Relaxed surfaces of InAsS (P21/m)

Miller indices refer to the conventional cell with roughly a = 4.1 Å, b = 3.9 Å, c = 8.5 Å, beta = 94.8°. A slab's termination, or an adsorbate's site, needn't be the most stable one. Unless it was free, the lattice is the bulk crystal's, which may come from another functional.

A (100) slab with In2S4 beyond the crystal's formula (4 As, 6 In and 8 S atoms), relaxed in r2SCAN+rVV10:
18
Lattice="3.8592 0 0 0 8.4821 0 0 0 28.4568" pbc="T T F"
S 0.965 2.166 7.827
In 2.894 1.077 8.741
S 2.894 7.198 9.442
In 0.965 7.266 11.139
S 0.965 1.282 11.405
As 0.965 4.582 11.453
As 2.894 4.256 12.965
In 2.894 1.525 13.167
S 2.894 7.448 13.39
S 0.965 1.641 15.067
In 0.965 7.565 15.289
As 0.965 4.833 15.492
As 2.894 4.508 17.004
S 2.894 7.807 17.052
In 2.894 1.823 17.318
S 0.965 1.891 19.015
In 0.965 8.012 19.716
S 2.894 6.923 20.63

A (110) slab (10 As, 10 In and 10 S atoms), relaxed in r2SCAN+rVV10:
30
Lattice="5.5532 0 0 -0.4638 8.4694 0 0 0 25.6919" pbc="T T F"
S 0.151 0.836 7.317
S 2.439 7.191 7.313
As 2.889 3.883 7.442
As 5.265 4.144 7.448
In 2.939 1.222 7.536
In -0.306 6.805 7.539
In 0.133 1.233 10.011
As 0.062 3.896 9.999
As 2.536 4.132 9.993
In 2.481 6.795 10.007
S 2.921 0.876 10.152
S -0.323 7.151 10.155
S 0.153 0.883 12.846
In 2.903 1.238 12.845
As 2.897 3.895 12.842
As 5.253 4.133 12.849
In -0.306 6.791 12.847
S 2.444 7.146 12.846
S 2.92 0.878 15.537
S -0.324 7.153 15.54
In 0.116 1.234 15.685
As 0.061 3.897 15.699
As 2.534 4.133 15.693
In 2.464 6.795 15.681
In 2.903 1.223 18.153
As 2.885 3.885 18.244
In -0.342 6.807 18.156
As 5.261 4.146 18.25
S 0.158 0.838 18.379
S 2.446 7.193 18.375

A (10-5) slab (28 As, 28 In and 28 S atoms), relaxed in r2SCAN+rVV10 with the first 32 atoms held:
84
Lattice="7.7185 0 0 0 21.0904 0 0 0 25.8068" pbc="T T F"
S 0.965 2.332 11.102
S 4.824 2.332 11.102
As 0.965 10.468 11.099
As 4.824 10.468 11.099
As 2.894 8.908 11.505
As 6.754 8.908 11.505
S 2.894 17.044 11.502
S 6.754 17.044 11.502
In 0.965 15.081 11.974
In 4.824 15.081 11.974
In 2.894 0.637 12.232
In 6.754 0.637 12.232
As 0.965 6.81 12.7
As 4.824 6.81 12.7
S 0.965 19.765 12.703
S 4.824 19.765 12.703
As 2.894 5.25 13.106
As 6.754 5.25 13.106
S 2.894 13.386 13.104
S 6.754 13.386 13.104
In 0.965 11.423 13.575
In 4.824 11.423 13.575
In 2.894 18.069 13.833
In 6.754 18.069 13.833
As 0.965 3.152 14.302
As 4.824 3.152 14.302
S 0.965 16.107 14.304
S 4.824 16.107 14.304
As 2.894 1.592 14.708
As 6.754 1.592 14.708
S 2.894 9.728 14.705
S 6.754 9.728 14.705
In 5.095 4.388 6.731
S 6.64 2.004 7.448
S 0.809 9.017 7.629
S 5.072 9 7.638
As 2.927 16.19 7.85
As 6.784 16.207 7.851
As 1 17.729 7.92
As 4.848 17.732 7.923
S 2.898 2.843 8.096
In 6.791 10.694 8.232
In 0.913 1.367 8.824
In 4.759 1.254 8.875
In 2.939 9.672 8.86
S 0.67 5.434 9.153
In 6.845 7.527 9.206
S 4.953 5.562 9.279
As 1.033 14.086 9.46
As 4.761 14.09 9.453
S 2.883 20.699 9.712
As 2.907 12.417 9.892
S 6.776 20.586 9.885
As 6.759 12.637 9.966
In 2.794 4.492 10.419
In 0.921 18.664 10.394
In 4.834 18.679 10.397
In 6.708 4.293 10.67
In 1.011 7.767 15.136
In 4.925 7.568 15.387
In 2.884 14.471 15.409
In 6.798 14.486 15.413
As 0.959 20.514 15.841
S 0.943 12.564 15.922
As 4.812 20.734 15.915
S 4.836 12.452 16.095
As 6.686 19.065 16.346
As 2.958 19.061 16.354
S 2.765 6.498 16.528
In 0.873 4.534 16.601
S 7.048 6.626 16.654
In 4.78 2.388 16.947
In 2.959 10.806 16.932
In 6.805 10.693 16.983
In 0.927 1.366 17.574
S 4.82 9.217 17.71
As 2.87 15.419 17.883
As 6.719 15.421 17.887
As 0.934 16.944 17.956
As 4.792 16.961 17.956
S 6.91 3.043 18.177
S 2.646 3.06 18.169
S 1.079 10.056 18.359
In 2.624 7.673 19.076

A (016) slab (16 As, 16 In and 16 S atoms), relaxed in r2SCAN+rVV10 with the first 18 atoms held:
48
Lattice="3.9931 0 0 -0.6449 24.6516 0 0 0 24.7745" pbc="T T F"
In 2.997 7.659 10.403
As 2.47 24.151 10.561
As 0.878 22.251 10.984
In 0.996 14.091 11.142
S 0.991 5.968 11.398
S 3.002 12.157 11.471
In 2.997 4.034 11.727
As 2.47 20.526 11.885
As 0.878 18.626 12.308
In 0.996 10.466 12.466
S 0.991 2.343 12.723
S 3.002 8.532 12.795
In 2.997 0.409 13.051
As 2.47 16.901 13.209
As 0.878 15.001 13.632
In 0.996 6.841 13.79
S 0.346 23.37 14.047
S 3.002 4.907 14.119
In 1.897 0.163 6.851
S -0.222 22.49 7.243
S 0.681 16.526 7.412
As 1.638 4.729 7.938
As 3.509 6.332 8.095
In 2.706 15.125 8.07
S 2.559 19.204 8.48
In 1.777 21.601 8.544
S 1.041 13.175 8.563
In 2.967 11.266 9.008
As 2.908 3.042 9.285
As 1.467 1.077 9.572
In 0.594 18.05 9.607
S 1.058 9.509 9.974
S 2.971 15.721 10.479
As 2.549 13.266 14.452
In 2.721 21.429 14.512
In 1.098 3.334 15.128
As 1.012 11.267 15.054
In 1.776 18.086 15.497
S 2.789 1.345 15.686
S -0.193 19.543 16.07
As 1.263 7.85 16.221
As 2.647 9.844 16.15
In 3.39 15.02 16.235
In 0.552 24.093 16.389
S 2.533 22.652 17.006
S 1.359 16.232 17.291
As 0.517 4.554 17.458
As 2.418 6.153 17.628

A (001) slab (4 As, 4 In and 4 S atoms), relaxed in r2SCAN+rVV10:
12
Lattice="3.8592 0 0 0 3.9931 0 0 0 29.0639" pbc="T T F"
S 2.894 3.617 6.62
In 0.965 2.473 7.607
As 0.965 1.581 10.088
As 2.894 3.168 10.459
In 2.894 2.905 13.092
S 0.965 0.981 13.427
S 2.894 3.012 15.637
In 0.965 1.088 15.972
As 0.965 0.825 18.605
As 2.894 2.412 18.976
In 2.894 1.52 21.457
S 0.965 0.376 22.444

A (013) slab (20 As, 20 In and 20 S atoms), relaxed in r2SCAN+rVV10 with the first 20 atoms held:
60
Lattice="7.9861 0 0 -0.6449 14.3378 0 0 0 25.7223" pbc="T T F"
As 0.878 10.989 11.587
As 4.871 10.989 11.587
In 0.996 6.309 11.723
In 4.989 6.309 11.723
S 0.991 1.691 11.943
S 4.984 1.691 11.943
S 3.002 4.542 12.574
S 6.995 4.542 12.574
In 2.352 14.261 12.795
In 6.345 14.261 12.795
As 2.47 9.581 12.93
As 6.463 9.581 12.93
As 0.878 7.873 13.864
As 4.871 7.873 13.864
In 0.996 3.193 13.999
In 4.989 3.193 13.999
S 0.346 12.912 14.22
S 4.339 12.912 14.22
S 3.002 1.425 14.851
S 6.995 1.425 14.851
In 4.693 12.164 6.594
S 4.612 7.504 7.34
S 0.635 7.608 7.4
S 6.549 10.53 7.898
S 2.739 10.639 7.923
In 2.62 6.528 8.434
In 6.613 6.553 8.451
As 3.563 1.187 8.602
As 7.584 1.178 8.605
As 1.083 13.916 8.9
As 5.064 13.965 9.002
In 0.642 9.795 9.07
In 4.608 9.621 9.206
S 1.217 4.71 9.557
S 5.215 4.691 9.561
In 6.901 2.945 10.512
In 2.911 2.952 10.515
S 3.058 7.712 10.59
S 7.009 7.707 10.618
As 2.412 12.682 10.691
As 6.419 12.656 10.704
In 2.296 11.364 15.043
In 6.312 11.357 15.043
As 2.557 6.398 15.115
As 6.556 6.396 15.126
As 1.041 4.743 16.155
As 5.036 4.736 16.155
In 0.95 0.086 16.343
In 4.951 0.037 16.403
In 2.671 8.374 16.774
In 6.505 8.362 16.796
S 2.272 12.779 17.168
S 6.341 12.766 17.16
S 0.572 9.625 17.386
S 4.575 9.661 17.581
As 2.349 3.529 17.926
As 6.34 3.525 17.931
As 4.462 1.947 18.229
As 0.47 1.954 18.218
In 0.348 11.89 19.107

A (102) slab (10 As, 10 In and 10 S atoms), relaxed in r2SCAN+rVV10:
30
Lattice="3.8592 0 0 0 12.0841 0 0 0 28.1354" pbc="T T F"
S 2.894 6.295 7.129
In 2.894 9.528 7.711
As 0.965 0.988 7.944
In 0.965 5.864 8.58
As 2.894 2.265 8.976
S 0.965 11.293 9.405
S 2.894 8.17 10.065
As 0.965 4.162 10.594
In 2.894 0.44 10.937
In 0.965 8.821 11.599
As 2.894 5.119 11.913
S 0.965 1.516 12.583
S 2.894 10.631 12.642
As 0.965 6.968 13.446
In 2.894 3.196 13.783
In 0.965 11.74 14.352
As 2.894 7.969 14.69
S 0.965 4.305 15.493
S 2.894 1.336 15.552
As 0.965 9.817 16.223
In 2.894 6.115 16.536
In 0.965 2.412 17.199
As 2.894 10.774 17.541
S 0.965 6.766 18.071
S 2.894 3.644 18.73
As 0.965 0.587 19.16
In 2.894 9.072 19.555
As 2.894 1.864 20.191
In 0.965 5.409 20.424
S 0.965 8.641 21.006

A (10-2) slab (10 As, 10 In and 10 S atoms), relaxed in r2SCAN+rVV10 with the first 14 atoms held:
30
Lattice="3.8592 0 0 0 11.1992 0 0 0 29.0198" pbc="T T F"
S 2.894 5.786 11.536
S 0.965 8.76 11.453
As 2.894 1.056 12.012
In 0.965 4.216 12.803
In 2.894 7.713 13.201
As 0.965 10.873 13.992
S 0.965 6.142 14.468
S 2.894 3.169 14.551
As 2.894 9.638 15.028
In 0.965 1.598 15.819
In 2.894 5.095 16.217
As 0.965 8.255 17.008
S 0.965 3.525 17.484
S 2.894 0.551 17.567
S 0.965 0.101 7.901
As 0.965 5.014 7.861
In 2.894 1.61 8.084
S 2.894 8.486 8.469
As 2.894 3.983 9.092
In 0.965 7.113 9.464
In 2.894 10.169 10.303
As 0.965 2.304 10.987
As 2.894 7.007 18.033
In 0.965 10.341 18.717
In 2.894 2.198 19.556
As 0.965 5.328 19.928
S 0.965 0.825 20.551
In 0.965 7.701 20.935
S 2.894 9.21 21.118
As 2.894 4.297 21.159

A (016) slab (16 As, 16 In and 16 S atoms), relaxed in r2SCAN+rVV10 with the first 18 atoms held:
48
Lattice="3.9931 0 0 -0.6449 24.6516 0 0 0 24.8602" pbc="T T F"
As 0.878 22.251 10.656
In 0.996 14.091 10.814
S 0.991 5.968 11.07
S 3.002 12.157 11.142
In 2.997 4.034 11.398
As 2.47 20.526 11.556
As 0.878 18.626 11.98
In 0.996 10.466 12.138
S 0.991 2.343 12.394
S 3.002 8.532 12.466
In 2.997 0.409 12.723
As 2.47 16.901 12.88
As 0.878 15.001 13.304
In 0.996 6.841 13.462
S 0.346 23.37 13.718
S 3.002 4.907 13.79
In 2.352 21.435 14.047
As 2.47 13.276 14.204
S 2.386 21.984 6.948
In 2.878 14.758 7.015
As 1.583 4.671 7.594
As 3.469 6.278 7.733
S 0.879 12.715 8.002
In 0.38 21.295 8.146
S -0.088 18.677 8.157
In 2.911 11.277 8.838
As 1.414 0.977 9.048
As 2.783 2.978 8.981
S 1.092 9.518 9.507
S 2.757 15.53 9.629
In 1.885 17.99 9.561
In 2.934 7.518 10.069
As 2.368 24.205 10.176
As 0.98 11.321 14.684
In 1.059 3.357 14.791
S 0.591 19.996 15.231
In 1.463 17.536 15.299
S 2.901 1.357 15.353
As 2.58 9.898 15.812
As 1.21 7.897 15.88
In 0.437 24.249 16.022
In 2.968 14.231 16.715
S 3.436 16.85 16.703
S 2.469 22.811 16.858
As 0.524 4.597 17.127
As 2.41 6.204 17.266
In 0.47 20.769 17.845
S 0.962 13.542 17.913
